Relaxed structures: β-Al0.25Ga1.75O3/β-Al1.5Ga0.5O3 on β-Al1.25Ga0.75O3(010)

Each layer is strained to the substrate's lattice, and an alloy is one ordered cell. In a superlattice, the layers' middles were held while the interfaces relaxed.

A superlattice of the two layers (Al25Ga31O84), relaxed in r2SCAN:
140
Lattice="5.69 0 0 -2.8887 11.6214 0 0 0 20.9115" pbc="T T T"
Ga 4.268 1.058 0.006
Al 2.902 3.941 0.039
O 0.019 5.83 0.048
O 2.775 5.782 0.037
Al -0.1 7.688 0.02
Al -1.457 10.573 0.004
O 4.223 0.06 1.539
Ga 1.33 1.848 1.514
O 1.577 3.821 1.533
O 4.056 3.885 1.541
Ga -0.031 4.754 1.533
Ga 2.818 6.831 1.534
O -1.292 7.741 1.478
O 1.245 7.817 1.469
Ga 1.495 9.775 1.505
O -1.424 11.548 1.475
O 0.152 1.962 3.044
O 2.707 2.061 3.048
Al 2.913 3.953 3.05
O 2.792 5.795 3.046
Ga -0.142 7.661 3.041
O 2.67 9.679 3.043
Ga -1.451 10.592 3.041
Ga 4.261 1.073 3.058
O 0.014 5.761 3.06
O 0.113 9.614 3.051
O 4.236 0.055 4.576
Ga 1.334 1.884 4.576
O 1.587 3.833 4.576
O 4.046 3.891 4.576
Ga -0.033 4.73 4.576
Ga 2.807 6.8 4.576
O -1.321 7.732 4.576
O 1.251 7.793 4.576
Ga 1.489 9.758 4.576
O -1.418 11.604 4.576
Ga 4.264 1.068 6.101
O 0.144 1.982 6.101
O 2.713 2.066 6.101
Al 2.918 3.954 6.101
O 0.009 5.745 6.101
O 2.789 5.785 6.101
Ga -0.134 7.646 6.101
O 0.112 9.613 6.101
O 2.669 9.686 6.101
Ga -1.45 10.588 6.101
O 4.244 0.067 7.633
Ga 1.328 1.877 7.64
O 1.582 3.825 7.632
O 4.046 3.875 7.626
Ga -0.038 4.729 7.621
Ga 2.804 6.806 7.621
O -1.323 7.736 7.626
O 1.251 7.801 7.629
Ga 1.49 9.769 7.628
O -1.413 11.604 7.622
Al 2.905 3.939 9.141
O 0.016 5.759 9.132
O 2.782 5.783 9.14
O 0.114 9.628 9.145
Ga 4.273 1.082 9.161
O 0.188 1.933 9.206
O 2.695 2.044 9.187
Ga -0.135 7.663 9.152
O 2.675 9.699 9.153
Ga -1.446 10.611 9.161
O 4.053 3.883 10.633
Ga -0.025 4.733 10.645
Ga 2.817 6.831 10.643
O 4.226 0.088 10.695
Al 1.359 1.847 10.677
O 1.56 3.759 10.659
O -1.295 7.744 10.698
O 1.247 7.822 10.704
Ga 1.49 9.797 10.675
O -1.413 11.604 10.701
Al 4.281 1.077 12.145
O 0.17 1.864 12.137
O 2.729 1.999 12.127
Al 2.897 3.921 12.122
O 0.021 5.826 12.116
O 2.769 5.767 12.128
Al -0.097 7.689 12.145
Al -1.453 10.592 12.149
O 0.062 9.627 12.175
O 2.678 9.778 12.196
O 4.218 0.079 13.595
Al 1.347 1.811 13.606
O 1.552 3.737 13.602
O 4.066 3.868 13.594
Ga -0.022 4.751 13.596
Ga 2.82 6.865 13.593
O -1.263 7.731 13.606
O 1.25 7.879 13.605
Al 1.452 9.822 13.613
O -1.405 11.569 13.609
Al 4.272 1.049 15.063
O 0.165 1.83 15.063
O 2.723 1.979 15.063
Al 2.891 3.911 15.063
O 0.032 5.847 15.063
O 2.77 5.775 15.063
Al -0.09 7.71 15.063
O 0.079 9.642 15.063
O 2.636 9.791 15.063
Al -1.47 10.573 15.063
O 4.214 0.071 16.525
Al 1.346 1.796 16.525
O 1.549 3.733 16.525
O 4.066 3.869 16.525
Ga -0.022 4.75 16.525
Ga 2.823 6.872 16.525
O -1.265 7.752 16.525
O 1.252 7.888 16.525
Al 1.455 9.825 16.525
O -1.413 11.55 16.525
Al 4.274 1.054 17.981
O 0.166 1.836 17.986
O 2.726 1.987 17.995
Al 2.893 3.927 17.998
O 0.031 5.84 17.995
O 2.772 5.783 17.995
Al -0.095 7.7 17.99
O 0.074 9.634 17.991
O 2.642 9.782 17.983
Al -1.471 10.579 17.997
O 4.208 0.03 19.406
Al 1.359 1.825 19.435
O 1.555 3.76 19.447
Al 1.452 9.796 19.439
O 4.062 3.89 19.471
Ga -0.021 4.758 19.473
Ga 2.823 6.864 19.471
O -1.259 7.727 19.461
O 1.25 7.872 19.457
O -1.413 11.57 19.463
O 0.173 1.927 20.882
O 2.697 2.039 20.903
O 0.062 9.619 20.896
O 2.664 9.776 20.875
